Relaxed structures: Fm-3m LiF(100) on Fm-3m SrO(100)

8 cells of LiF(100) on 5 of SrO(100), with [010] along [01-3]; the film is strained by +2.6% and +2.6% in the plane and −1.4% along its normal. The learned potential PET-MAD placed the film on the substrate, for up to three pairs of terminations. DFT then relaxed up to 6 Å on each side of the interface, with the rest of the substrate held and the rest of the film rigid, and the same atoms of each slab alone.

The interface (72 F, 72 Li, 35 O and 35 Sr atoms), relaxed in r2SCAN+rVV10:
214
Lattice="3.6408 7.2816 0 -7.2816 3.6408 0 0 0 48" pbc="T T F"
Sr 0 0 7.12
Sr -3.641 3.641 7.12
Sr 0 3.641 7.12
Sr -3.641 7.282 7.12
Sr 0 7.282 7.12
O -1.821 1.816 7.19
O -5.462 5.457 7.19
O -1.822 5.457 7.19
O 1.819 5.457 7.19
O -1.822 9.098 7.19
O -0.001 0.001 9.671
Sr -1.82 1.822 9.67
O -3.642 3.642 9.671
O -0.001 3.642 9.671
Sr -5.461 5.463 9.67
Sr -1.82 5.463 9.67
Sr 1.821 5.463 9.67
O -3.642 7.283 9.671
O -0.001 7.283 9.671
Sr -1.82 9.104 9.67
Sr 0 0 12.251
O -1.82 1.82 12.251
Sr -3.641 3.641 12.251
Sr 0 3.641 12.251
O -5.461 5.461 12.251
O -1.82 5.461 12.251
O 1.82 5.461 12.251
Sr -3.641 7.282 12.251
Sr 0 7.282 12.251
O -1.82 9.102 12.251
O 0 0 14.825
Sr -1.82 1.82 14.825
O -3.641 3.641 14.825
O 0 3.641 14.825
Sr -5.461 5.461 14.825
Sr -1.82 5.461 14.825
Sr 1.82 5.461 14.825
O -3.641 7.282 14.825
O 0 7.282 14.825
Sr -1.82 9.102 14.825
Sr 0 0 17.4
O -1.82 1.82 17.4
Sr -3.641 3.641 17.4
Sr 0 3.641 17.4
O -5.461 5.461 17.4
O -1.82 5.461 17.4
O 1.82 5.461 17.4
Sr -3.641 7.282 17.4
Sr 0 7.282 17.4
O -1.82 9.102 17.4
O -0.017 7.287 19.928
Sr -1.823 1.836 19.971
O -3.646 3.639 20.003
O -0.009 3.66 20.001
Sr -5.47 5.46 19.963
Sr -1.833 5.456 19.98
Sr 1.821 5.465 19.967
O -3.635 7.287 19.998
O 3.628 7.281 20.004
Sr -1.837 9.115 19.982
O -5.466 5.467 22.395
Sr -0.004 7.293 22.41
O -1.9 1.845 22.492
Sr 0.017 3.645 22.547
O 1.804 5.54 22.504
Sr -3.677 7.277 22.535
O -1.853 9.044 22.549
Sr -0.03 0.031 22.567
Sr -3.665 3.647 22.566
O -1.772 5.469 22.556
Li -1.578 5.491 24.525
Li -1.859 8.784 24.54
Li -2.482 1.802 24.794
Li 1.675 6.084 24.786
F -0.076 7.497 24.876
F -1.984 3.676 25.024
F -3.152 6.433 25.015
F -3.745 9.25 25.032
F -0.866 0.984 25.132
F -4.737 3.105 25.066
F 0.733 4.459 25.068
Li -0.15 2.775 25.425
Li -6.48 3.838 25.441
Li -4.009 4.781 25.396
F -5.698 5.596 25.417
Li -4.829 7.293 25.381
Li -0.195 7.39 26.901
F 1.627 6.443 27.044
Li -1.156 0.937 27.148
F -2.879 1.916 27.066
Li -4.657 2.764 27.121
Li -2.017 3.767 27.106
Li 0.642 4.741 27.12
F -1.119 5.593 27.062
Li -2.82 6.554 27.103
F -1.968 8.323 27.076
Li -3.783 9.196 27.104
F -0.213 2.864 27.223
F -6.548 3.726 27.232
F -3.801 4.666 27.193
F -4.709 7.422 27.185
Li -5.659 5.592 27.299
F -1.109 1.007 29.103
Li -2.918 1.908 29.086
F -4.713 2.829 29.102
Li -0.219 2.859 29.133
Li -6.559 3.722 29.136
F -2.006 3.763 29.106
Li -3.799 4.663 29.123
F 0.717 4.684 29.097
F -5.641 5.582 29.147
Li -1.097 5.602 29.082
F -2.896 6.502 29.095
Li 1.61 6.479 29.085
Li -4.72 7.427 29.122
F -0.179 7.392 29.079
Li -1.971 8.301 29.086
F -3.82 9.213 29.105
Li -1.094 1.027 31.069
F -2.914 1.937 31.069
Li -4.735 2.847 31.069
F -0.184 2.847 31.069
F -6.555 3.758 31.069
Li -2.004 3.758 31.069
F -3.825 4.668 31.069
Li 0.727 4.668 31.069
Li -5.645 5.578 31.069
F -1.094 5.578 31.069
Li -2.914 6.488 31.069
F 1.637 6.488 31.069
F -4.735 7.398 31.069
Li -0.184 7.398 31.069
F -2.004 8.309 31.069
Li -3.825 9.219 31.069
F -1.094 1.027 33.024
Li -2.914 1.937 33.024
F -4.735 2.847 33.024
Li -0.184 2.847 33.024
Li -6.555 3.758 33.024
F -2.004 3.758 33.024
Li -3.825 4.668 33.024
F 0.727 4.668 33.024
F -5.645 5.578 33.024
Li -1.094 5.578 33.024
F -2.914 6.488 33.024
Li 1.637 6.488 33.024
Li -4.735 7.398 33.024
F -0.184 7.398 33.024
Li -2.004 8.309 33.024
F -3.825 9.219 33.024
Li -1.094 1.027 34.98
F -2.914 1.937 34.98
Li -4.735 2.847 34.98
F -0.184 2.847 34.98
F -6.555 3.758 34.98
Li -2.004 3.758 34.98
F -3.825 4.668 34.98
Li 0.727 4.668 34.98
Li -5.645 5.578 34.98
F -1.094 5.578 34.98
Li -2.914 6.488 34.98
F 1.637 6.488 34.98
F -4.735 7.398 34.98
Li -0.184 7.398 34.98
F -2.004 8.309 34.98
Li -3.825 9.219 34.98
F -1.094 1.027 36.935
Li -2.914 1.937 36.935
F -4.735 2.847 36.935
Li -0.184 2.847 36.935
Li -6.555 3.758 36.935
F -2.004 3.758 36.935
Li -3.825 4.668 36.935
F 0.727 4.668 36.935
F -5.645 5.578 36.935
Li -1.094 5.578 36.935
F -2.914 6.488 36.935
Li 1.637 6.488 36.935
Li -4.735 7.398 36.935
F -0.184 7.398 36.935
Li -2.004 8.309 36.935
F -3.825 9.219 36.935
Li -1.088 1.029 38.906
F -2.913 1.937 38.893
Li -4.729 2.85 38.906
F -0.182 2.847 38.893
F -6.554 3.757 38.893
Li -1.999 3.76 38.906
F -3.823 4.667 38.893
Li 0.732 4.67 38.906
Li -5.639 5.58 38.906
F -1.093 5.577 38.893
Li -2.909 6.49 38.906
F 1.638 6.487 38.893
F -4.734 7.398 38.893
Li -0.178 7.401 38.906
F -2.003 8.308 38.893
Li -3.819 9.221 38.906
Li -2.913 1.935 40.813
Li -0.183 2.845 40.813
Li -6.554 3.755 40.813
Li -3.824 4.666 40.813
Li -1.093 5.576 40.813
Li 1.638 6.486 40.813
Li -4.734 7.396 40.813
Li -2.003 8.306 40.813
F -1.091 1.027 40.891
F -4.731 2.848 40.891
F -2.001 3.758 40.891
F 0.73 4.668 40.891
F -5.641 5.578 40.891
F -2.911 6.489 40.891
F -0.18 7.399 40.891
F -3.821 9.219 40.891

The strained slab of Fm-3m LiF(100) alone (72 F and 72 Li atoms), relaxed in r2SCAN+rVV10:
144
Lattice="3.6408 7.2816 0 -7.2816 3.6408 0 0 0 28.8" pbc="T T F"
F -1.109 1.038 6.548
F -4.749 2.858 6.548
F -2.019 3.768 6.548
F 0.711 4.678 6.547
F -5.658 5.588 6.547
F -2.928 6.5 6.548
F -0.198 7.409 6.548
F -3.84 9.23 6.548
Li -2.928 1.946 6.607
Li -0.201 2.857 6.607
Li -6.573 3.765 6.607
Li -3.845 4.674 6.606
Li -1.111 5.588 6.607
Li 1.619 6.495 6.607
Li -4.748 7.406 6.607
Li -2.018 8.316 6.607
Li -1.11 1.035 8.519
F -2.929 1.948 8.531
Li -4.752 2.858 8.518
F -0.198 2.859 8.531
F -6.57 3.768 8.531
Li -2.022 3.767 8.518
F -3.839 4.678 8.531
Li 0.709 4.677 8.518
Li -5.662 5.588 8.52
F -1.109 5.589 8.531
Li -2.932 6.497 8.518
F 1.622 6.499 8.531
F -4.749 7.409 8.531
Li -0.201 7.408 8.52
F -2.019 8.32 8.531
Li -3.842 9.227 8.519
F -1.109 1.039 10.487
Li -2.932 1.947 10.488
F -4.75 2.859 10.488
Li -0.202 2.857 10.488
Li -6.573 3.767 10.488
F -2.019 3.769 10.488
Li -3.842 4.678 10.489
F 0.712 4.679 10.487
F -5.66 5.59 10.487
Li -1.112 5.588 10.488
F -2.93 6.5 10.487
Li 1.619 6.498 10.488
Li -4.752 7.408 10.489
F -0.199 7.41 10.487
Li -2.022 8.319 10.488
F -3.839 9.23 10.487
Li -1.11 1.039 12.447
F -2.931 1.949 12.447
Li -4.751 2.859 12.447
F -0.2 2.859 12.447
F -6.571 3.769 12.447
Li -2.02 3.77 12.447
F -3.841 4.68 12.447
Li 0.71 4.68 12.447
Li -5.661 5.59 12.447
F -1.11 5.59 12.447
Li -2.931 6.5 12.447
F 1.62 6.5 12.447
F -4.751 7.41 12.447
Li -0.2 7.41 12.447
F -2.02 8.32 12.447
Li -3.841 9.231 12.447
F -1.11 1.039 14.402
Li -2.931 1.949 14.402
F -4.751 2.859 14.402
Li -0.2 2.859 14.402
Li -6.571 3.769 14.402
F -2.02 3.77 14.402
Li -3.841 4.68 14.402
F 0.71 4.68 14.402
F -5.661 5.59 14.402
Li -1.11 5.59 14.402
F -2.931 6.5 14.402
Li 1.62 6.5 14.402
Li -4.751 7.41 14.402
F -0.2 7.41 14.402
Li -2.02 8.32 14.402
F -3.841 9.231 14.402
Li -1.11 1.039 16.358
F -2.931 1.949 16.358
Li -4.751 2.859 16.358
F -0.2 2.859 16.358
F -6.571 3.769 16.358
Li -2.02 3.77 16.358
F -3.841 4.68 16.358
Li 0.71 4.68 16.358
Li -5.661 5.59 16.358
F -1.11 5.59 16.358
Li -2.931 6.5 16.358
F 1.62 6.5 16.358
F -4.751 7.41 16.358
Li -0.2 7.41 16.358
F -2.02 8.32 16.358
Li -3.841 9.231 16.358
F -1.11 1.039 18.313
Li -2.931 1.949 18.313
F -4.751 2.859 18.313
Li -0.2 2.859 18.313
Li -6.571 3.769 18.313
F -2.02 3.77 18.313
Li -3.841 4.68 18.313
F 0.71 4.68 18.313
F -5.661 5.59 18.313
Li -1.11 5.59 18.313
F -2.931 6.5 18.313
Li 1.62 6.5 18.313
Li -4.751 7.41 18.313
F -0.2 7.41 18.313
Li -2.02 8.32 18.313
F -3.841 9.231 18.313
Li -1.105 1.041 20.284
F -2.929 1.948 20.271
Li -4.745 2.862 20.284
F -0.199 2.859 20.271
F -6.57 3.769 20.271
Li -2.015 3.772 20.284
F -3.84 4.679 20.271
Li 0.716 4.682 20.284
Li -5.656 5.592 20.284
F -1.109 5.589 20.271
Li -2.925 6.502 20.284
F 1.622 6.5 20.271
F -4.75 7.41 20.271
Li -0.195 7.413 20.284
F -2.019 8.32 20.271
Li -3.835 9.233 20.284
Li -2.93 1.947 22.191
Li -0.199 2.857 22.191
Li -6.57 3.767 22.191
Li -3.84 4.678 22.191
Li -1.109 5.588 22.191
Li 1.621 6.498 22.191
Li -4.75 7.408 22.191
Li -2.019 8.318 22.191
F -1.107 1.039 22.27
F -4.748 2.86 22.27
F -2.017 3.77 22.27
F 0.714 4.68 22.27
F -5.658 5.59 22.27
F -2.927 6.5 22.27
F -0.197 7.411 22.27
F -3.837 9.231 22.27
